Relaxed point defects in Ni5Si2 (Cccm)

Each is one defect in a periodic cell, named by the atoms that it adds and removes. Nearby atoms may have rearranged, and its site needn't be the most stable one. Unless it was free, the lattice is the bulk crystal's, which may come from another functional.

One interstitial Be atom (BeNi60Si24), relaxed in r2SCAN with the lattice free:
85
Lattice="0.0444 0.0155 9.8616 -0.0206 -11.0388 -0.0179 8.3943 -5.5116 -4.901" pbc="T T T"
Ni 8.371 -14.039 -3.603
Si 6.96 -6.87 -2.48
Ni 4.712 -6.54 -2.518
Si 4.255 -4.22 -2.477
Ni 7.529 -12.042 -2.417
Si 7.11 -9.738 -2.449
Ni 6.501 -4.521 -2.406
Ni 5.435 -8.575 -1.276
Ni 2.696 -2.946 -1.254
Ni 5.722 -13.512 -1.229
Ni 5.577 -11.043 -1.218
Ni 2.741 -8.08 -1.224
Ni 2.751 -5.563 -1.234
Ni 6.717 -6.83 -0.263
Ni 4.544 -4.262 -0.205
Ni 7.467 -9.949 -0.066
Si 4.325 -6.832 -0.148
Si 6.816 -15.325 -0.024
Ni 3.757 -12.129 0.048
Ni 1.888 -10.061 -0.018
Si 4.094 -9.786 0.042
Si 1.354 -4.262 0.038
Si 1.542 -1.313 0.023
Si 7.102 -12.279 0.057
Ni 0.922 -6.521 0.183
Ni 0.014 -11.053 1.25
Ni 2.705 -8.093 1.198
Ni 0.061 -2.578 1.219
Ni 8.326 -14.016 1.296
Ni 5.61 -13.597 1.273
Ni 5.638 -10.995 1.264
Ni 5.588 -8.41 1.252
Ni 8.359 -8.069 1.262
Ni 2.998 -5.564 1.27
Ni 8.198 -5.548 1.304
Ni 2.859 -3.029 1.265
Ni 5.514 -5.731 1.387
Ni 1.92 -12.075 2.418
Ni 0.982 -4.547 2.41
Si 4.124 -12.279 2.482
Ni 3.755 -9.935 2.458
Si 1.516 -9.755 2.487
Si 7.078 -9.714 2.51
Be 4.213 -7.123 2.512
Si 1.356 -6.82 2.511
Ni 7.445 -12.092 2.566
Si 4.393 -4.213 2.609
Si 6.871 -6.841 2.704
Ni 6.681 -15.268 2.762
Ni 0.198 -2.576 3.636
Ni 0.055 -11.021 3.696
Ni 0 -8.52 3.746
Ni 5.547 -8.46 3.742
Ni 2.888 -5.554 3.718
Ni 2.819 -2.98 3.731
Ni 5.487 -13.48 3.798
Ni 5.574 -10.987 3.752
Ni 2.717 -8.12 3.789
Ni 7.543 -10.005 4.933
Ni 0.928 -6.562 4.934
Si 1.311 -4.249 4.94
Si 6.954 -15.254 5.032
Si 7.125 -12.305 4.967
Ni 3.691 -12.066 5.037
Si 4.069 -9.773 4.993
Si 4.319 -6.815 4.993
Ni 4.74 -4.475 5.035
Si 1.478 -1.286 4.965
Ni 1.833 -10.043 5.126
Ni 6.564 -6.564 5.068
Ni 5.659 -13.552 6.22
Ni 5.643 -11.038 6.205
Ni 5.61 -8.55 6.176
Ni 2.81 -8.041 6.204
Ni 2.793 -5.525 6.176
Ni 2.785 -3.011 6.182
Ni 1.865 -12.04 7.259
Si 4.116 -12.344 7.442
Ni 3.669 -10.049 7.399
Si 1.431 -9.758 7.413
Si 1.283 -6.813 7.407
Ni 0.907 -4.502 7.407
Ni 0.111 -2.544 8.628
Ni 0.137 -8.45 8.726
Ni 0.062 -0.044 8.685
